Relaxed structures: P4/mmm TiAl(001) on P4/nmm Bi2OS2(001)

2 cells of TiAl(001) on 1 of Bi2OS2(001), with [1-10] along [100]; the film is strained by −0.4% and −0.4% in the plane and +0.6% along its normal. The learned potential PET-MAD placed the film on the substrate, for up to three pairs of terminations. DFT then relaxed up to 6 Å on each side of the interface, with the rest of the substrate held and the rest of the film rigid, and the same atoms of each slab alone.

The interface (6 Al, 8 Bi, 4 O, 8 S and 6 Ti atoms), relaxed in r2SCAN+rVV10:
32
Lattice="3.9508 0 0 0 3.9508 0 0 0 51.2" pbc="T T F"
S 0.004 1.98 6.653
Bi 1.967 0.002 6.997
S 1.976 0.002 9.482
Bi 0 1.975 10.817
O 0 0 12.072
O 1.975 1.975 12.072
Bi 1.975 0 13.326
S 0 1.975 14.678
Bi 0 1.975 17.182
S 1.975 0 17.543
S 0 1.975 20.52
Bi 1.975 0 20.882
S 1.975 0 23.385
Bi 0 1.975 24.737
O 0 0 25.992
O 1.975 1.975 25.992
Bi 1.975 0 27.247
S 3.935 1.958 28.802
Bi 0.008 0.015 30.727
S 0.269 1.941 32.904
Ti 2.233 1.941 34.469
Ti 0.253 3.918 34.5
Al 2.229 3.916 36.438
Al 0.254 1.941 36.476
Ti 2.228 1.941 38.49
Ti 0.253 3.916 38.48
Al 0.253 1.941 40.503
Al 2.228 3.916 40.503
Ti 2.229 1.94 42.554
Ti 0.254 3.916 42.554
Al 0.253 1.942 44.482
Al 2.228 3.917 44.482

The strained slab of P4/mmm TiAl(001) alone (6 Al and 6 Ti atoms), relaxed in r2SCAN+rVV10:
12
Lattice="3.9508 0 0 0 3.9508 0 0 0 23.04" pbc="T T F"
Ti 2.22 1.936 6.501
Ti 0.245 3.912 6.501
Al 0.244 1.936 8.448
Al 2.22 3.911 8.448
Ti 2.22 1.936 10.504
Ti 0.244 3.912 10.504
Al 0.245 1.936 12.521
Al 2.22 3.912 12.521
Ti 2.221 1.936 14.572
Ti 0.246 3.912 14.572
Al 0.245 1.937 16.5
Al 2.22 3.913 16.5
